Relaxed surfaces of Cd2AgAlS4 (Pmn21)

Miller indices refer to the conventional cell with roughly a = 8.2 Å, b = 6.9 Å, c = 6.6 Å. A slab's termination, or an adsorbate's site, needn't be the most stable one. Unless it was free, the lattice is the bulk crystal's, which may come from another functional.

A (110) slab (4 Ag, 4 Al, 8 Cd and 16 S atoms), relaxed in r2SCAN:
32
Lattice="6.6262 0 0 0 10.721 0 0 0 23.9824" pbc="T T F"
S 0.766 2.652 7.259
S 4.153 10.458 7.681
Ag 3.049 1.938 7.808
Cd 6.407 0.587 8.113
S 0.762 6.057 8.47
S 4.425 3.899 8.905
Al 0.099 3.957 8.931
Cd 3.147 6.012 9.03
S 1.149 9.836 9.653
Al 3.408 9.917 9.699
Cd 0.05 7.656 10.296
S 4.142 7.854 10.345
Cd 3.365 2.971 11.046
S 0.808 3.177 10.965
S 4.145 0.586 11.347
Ag 0.083 0.722 11.338
Ag 3.396 6.871 12.644
S 0.832 7.008 12.635
Cd 0.052 4.622 12.936
S 4.121 4.417 13.018
S 0.829 10.461 13.638
Cd 3.363 10.659 13.687
Al 0.095 8.397 14.283
S 4.462 8.479 14.33
Cd 6.46 1.582 14.952
Al 3.413 3.637 15.051
S 1.112 3.694 15.078
S 4.075 1.536 15.513
Cd 3.094 7.007 15.87
Ag 6.362 5.655 16.175
S 0.84 7.856 16.302
S 4.079 4.942 16.724

A (120) slab (8 Ag, 8 Al, 16 Cd and 32 S atoms), relaxed in r2SCAN:
64
Lattice="6.6262 0 0 0 17.7794 0 0 0 28.1278" pbc="T T F"
S 4.143 0.605 7.181
S 0.746 3.52 7.584
Cd 6.4 1.282 7.814
Ag 3.009 2.644 7.915
S 4.072 14.98 8.662
S 1.16 17.168 8.794
Al 3.444 17.11 8.876
Cd 6.356 15.237 9.404
S 4.416 4.228 9.536
Al 0.092 4.249 9.576
S 0.756 6.391 9.814
Cd 3.149 6.195 10.323
S 4.051 10.967 10.33
Ag 3.461 13.441 10.582
S 4.152 0.247 10.876
Ag 0.102 0.351 10.954
Cd 6.31 11.467 11.05
S 0.888 13.648 10.976
Cd 3.367 2.623 11.234
S 0.806 2.85 11.244
Cd 0.023 7.399 12.01
S 4.118 7.659 12.071
S 1.103 9.694 12.097
Al 3.361 9.825 12.1
S 4.465 14.464 12.825
Al 0.095 14.516 12.921
Cd 3.381 16.746 12.92
S 0.825 16.649 13.014
S 4.123 3.524 13.532
Cd 0.055 3.669 13.531
Ag 3.358 5.978 13.921
S 0.793 6.055 14.037
S 4.106 10.646 14.091
Ag 0.045 10.723 14.207
Cd 3.368 13.032 14.597
S 0.809 13.177 14.596
S 4.138 0.052 15.114
Al 3.408 2.185 15.207
Cd 0.068 17.734 15.208
S 1.152 2.237 15.303
Al 0.048 6.876 16.027
S 4.416 7.007 16.031
S 0.805 9.042 16.057
Cd 3.336 9.302 16.117
S 4.119 13.851 16.883
Cd 0.054 14.078 16.894
Cd 2.997 5.234 17.078
S 4.202 3.053 17.152
Ag 3.416 16.35 17.173
S 0.839 16.454 17.252
Ag 0.148 3.261 17.545
S 0.738 5.734 17.798
Cd 6.463 10.506 17.805
S 4.069 10.31 18.313
S 1.103 12.473 18.592
Al 3.405 12.452 18.552
Cd 3.043 1.464 18.724
S 4.473 17.312 19.334
Al 0.131 17.371 19.252
S 0.759 1.721 19.466
Ag 6.322 14.057 20.213
Cd 3.087 15.419 20.314
S 4.059 13.181 20.544
S 0.83 16.096 20.947

A (010) slab (4 Ag, 4 Al, 8 Cd and 16 S atoms), relaxed in r2SCAN:
32
Lattice="6.6262 0 0 0 8.1887 0 0 0 25.8235" pbc="T T F"
S 4.016 1.872 7.091
S 4.016 6.317 7.091
Cd 6.293 2.031 7.874
Cd 6.293 6.158 7.874
S 1.104 0 8.097
Al 3.39 0 8.14
Ag 3.45 4.094 8.203
S 0.868 4.094 8.63
S 4.117 0 10.33
Ag 0.061 0 10.472
S 4.467 4.094 10.682
Al 0.098 4.094 10.766
Cd 3.38 2.031 11.656
S 0.825 2.182 11.72
S 0.825 6.007 11.72
Cd 3.38 6.158 11.656
S 4.138 1.913 14.104
S 4.138 6.276 14.104
Cd 0.067 2.063 14.167
Cd 0.067 6.126 14.167
S 1.154 0 15.142
Al 3.411 0 15.057
Ag 3.374 4.094 15.351
S 0.804 4.094 15.494
S 4.181 0 17.193
Ag 0.137 0 17.621
Al 0.077 4.094 17.683
S 4.417 4.094 17.726
Cd 2.98 2.063 17.949
Cd 2.98 6.125 17.949
S 0.703 2.223 18.733
S 0.703 5.966 18.733

A (230) slab (12 Ag, 12 Al, 24 Cd and 48 S atoms), relaxed in r2SCAN with the first 52 atoms held:
96
Lattice="6.6262 0 0 0 28.1964 0 0 0 28.3947" pbc="T T F"
Cd 3.312 2.869 11.146
Cd 6.625 7.622 11.242
S 4.081 7.795 11.162
Al 0.023 14.699 11.245
S 0.768 16.834 11.204
Cd 6.625 21.76 11.219
Ag 3.33 24.098 11.244
S 4.39 14.724 11.288
S 4.081 21.602 11.326
S 0.756 24.18 11.39
S 4.07 10.98 12.986
S 0.768 13.558 13.05
Ag 0.017 11.062 13.131
S 1.077 20.436 13.087
Al 3.336 20.461 13.13
Cd 3.312 27.538 13.133
Cd 6.625 4.095 13.229
Cd 3.312 13.4 13.156
S 4.081 18.326 13.172
S 0.768 27.365 13.213
S 4.081 3.937 13.336
Ag 3.33 6.432 13.254
Cd 6.625 18.153 13.252
Al 0.023 25.23 13.255
S 4.39 25.255 13.298
S 0.756 6.514 13.399
S 4.07 21.511 14.995
S 1.077 2.771 15.097
Al 3.336 2.795 15.14
Cd 3.312 9.873 15.143
Ag 0.017 21.593 15.141
S 0.768 24.089 15.059
S 4.081 0.661 15.181
S 0.768 9.7 15.223
Cd 6.625 14.626 15.239
Cd 3.312 23.931 15.166
Cd 6.625 0.487 15.261
Al 0.023 7.565 15.264
S 4.39 7.589 15.308
S 4.081 14.468 15.345
Ag 3.33 16.963 15.263
S 0.756 17.045 15.409
S 4.07 3.846 17.005
S 0.768 6.423 17.069
S 1.077 13.302 17.106
Al 3.336 13.326 17.15
Ag 0.017 3.928 17.151
Cd 3.312 6.265 17.175
S 4.081 11.192 17.191
S 0.768 20.231 17.233
Cd 3.312 20.404 17.153
Cd 6.625 25.157 17.248
S 4.07 0.316 7.232
S 0.677 3.287 7.297
Ag 2.92 2.415 7.714
Cd 6.312 1.102 7.773
S 1.077 27.561 8.996
S 0.663 6.382 9.136
S 3.957 25.337 9.106
Al 3.363 27.486 9.086
S 4.351 4.133 9.183
Al 0.024 4.222 9.203
S 4.061 10.919 9.218
S 0.678 13.776 9.334
Cd 3.05 6.175 9.6
Cd 6.263 25.695 9.715
Cd 6.35 11.57 9.789
Ag 2.986 13.066 9.793
S 4.067 0.433 10.971
S 0.749 3.046 11.031
Ag 0.018 0.52 11.066
S 1.076 9.896 11.096
Al 3.338 9.948 11.076
Cd 3.124 16.763 11.59
Cd 6.437 11.262 16.805
Al 0.025 18.078 17.318
S 4.389 18.129 17.298
Ag 3.332 27.506 17.328
S 4.062 24.98 17.364
S 0.754 27.593 17.424
Ag 6.299 14.96 18.601
Cd 3.036 16.456 18.606
Cd 2.95 2.331 18.679
Cd 6.363 21.851 18.795
S 3.992 14.25 19.061
S 0.748 17.107 19.176
Al 3.337 23.804 19.192
S 1.038 23.893 19.212
Al 0.049 0.539 19.308
S 0.644 2.688 19.289
S 3.976 21.644 19.259
S 4.391 0.465 19.399
Cd 2.999 26.923 20.622
Ag 6.233 25.611 20.681
S 3.99 24.739 21.098
S 0.757 27.71 21.163

A (100) slab (4 Ag, 4 Al, 8 Cd and 16 S atoms), relaxed in r2SCAN with the first 16 atoms held:
32
Lattice="6.6262 0 0 0 6.9198 0 0 0 28.8973" pbc="T T F"
Al 0.023 1.225 11.294
S 4.39 1.274 11.294
Ag 3.33 5.837 11.294
S 0.756 6.004 11.294
S 0.768 2.237 13.175
Cd 6.625 4.668 13.318
Cd 3.312 2.252 13.365
S 4.081 4.683 13.509
S 4.07 0.916 15.389
Ag 0.017 1.083 15.389
S 1.077 5.645 15.389
Al 3.336 5.695 15.389
S 4.081 4.683 17.269
Cd 3.312 2.252 17.413
Cd 6.625 4.668 17.459
S 0.768 2.237 17.603
S 4.034 0.957 7.125
S 1.109 5.492 7.053
Ag 6.416 0.579 7.725
Al 3.089 6.031 7.748
S 4.127 4.657 9.143
Cd 3.326 2.234 9.173
Cd 0.078 4.682 9.202
S 0.776 2.226 9.422
Al 0 1.228 19.487
S 4.349 1.219 19.489
S 0.792 6.012 19.48
Ag 3.412 5.669 19.599
Cd 3.12 2.8 21.023
Cd 6.227 4.488 21.097
S 0.713 2.245 21.358
S 3.987 4.878 21.925

A (100) slab (4 Ag, 4 Al, 8 Cd and 16 S atoms), relaxed in r2SCAN:
32
Lattice="6.6262 0 0 0 6.9198 0 0 0 30.7313" pbc="T T F"
S 0.801 1.947 7.197
Cd 0.731 4.106 8.02
S 4.301 1.367 8.938
Al 6.513 1.204 9.085
S 0.787 6.005 9.442
Ag 3.35 6.245 9.869
S 0.713 2.215 10.997
Cd 3.286 2.116 11.099
Cd 6.552 4.595 11.446
S 4.019 4.564 11.568
Ag 6.579 1.113 13.195
S 4.017 0.893 13.253
S 1.02 5.682 13.422
Al 3.281 5.678 13.403
Cd 3.255 2.255 15.246
S 4.017 4.691 15.293
S 0.704 2.229 15.438
Cd 6.568 4.665 15.485
S 4.333 1.238 17.309
Al 6.594 1.242 17.329
Ag 3.265 5.807 17.536
S 0.704 6.027 17.478
S 0.706 2.356 19.164
Cd 3.239 2.325 19.285
Cd 6.599 4.804 19.633
S 4.026 4.705 19.734
Ag 0.037 0.675 20.862
S 4.101 0.914 21.289
Al 3.2 5.716 21.647
S 0.988 5.553 21.793
Cd 4.044 2.814 22.711
S 4.114 4.973 23.535

A (110) slab (6 Ag, 6 Al, 12 Cd and 24 S atoms), relaxed in r2SCAN with the first 22 atoms held:
48
Lattice="6.6262 0 0 0 10.721 0 0 0 29.2678" pbc="T T F"
Cd 3.312 2.999 11.083
S 4.07 0.591 11.369
Ag 0.017 0.699 11.497
Ag 3.33 6.895 12.485
S 0.756 7.003 12.613
Cd 6.625 4.594 12.899
S 4.081 4.459 13.033
Cd 3.312 10.628 13.696
S 0.768 10.473 13.807
Al 0.023 8.384 14.248
S 4.39 8.416 14.286
S 1.077 3.644 14.982
Al 3.336 3.676 15.02
S 4.081 1.587 15.461
Cd 6.625 1.432 15.572
S 0.768 7.601 16.234
Cd 3.312 7.466 16.369
S 4.07 5.058 16.655
Ag 0.017 5.165 16.782
Ag 3.33 0.64 17.771
S 0.756 0.748 17.898
Cd 6.625 9.061 18.184
S 0.685 2.658 7.24
S 4.078 10.513 7.68
Ag 2.979 1.996 7.808
Cd 6.346 0.597 8.135
S 0.7 6.062 8.457
S 4.368 3.912 8.936
Al 0.043 3.958 8.924
Cd 3.084 6.02 9.007
S 1.077 9.886 9.712
Al 3.335 9.959 9.691
Cd 0.004 7.675 10.272
S 4.098 7.887 10.266
S 0.755 3.152 10.943
S 4.068 8.908 18.325
S 0.785 4.173 19.002
Cd 3.317 4.385 18.996
Al 0.022 2.101 19.576
S 4.39 2.174 19.556
Cd 6.397 6.04 20.261
S 1.055 8.148 20.332
Al 3.356 8.102 20.343
S 4.013 5.998 20.811
Cd 3.033 0.742 21.133
Ag 6.292 10.064 21.46
S 0.765 1.547 21.588
S 3.998 9.402 22.028
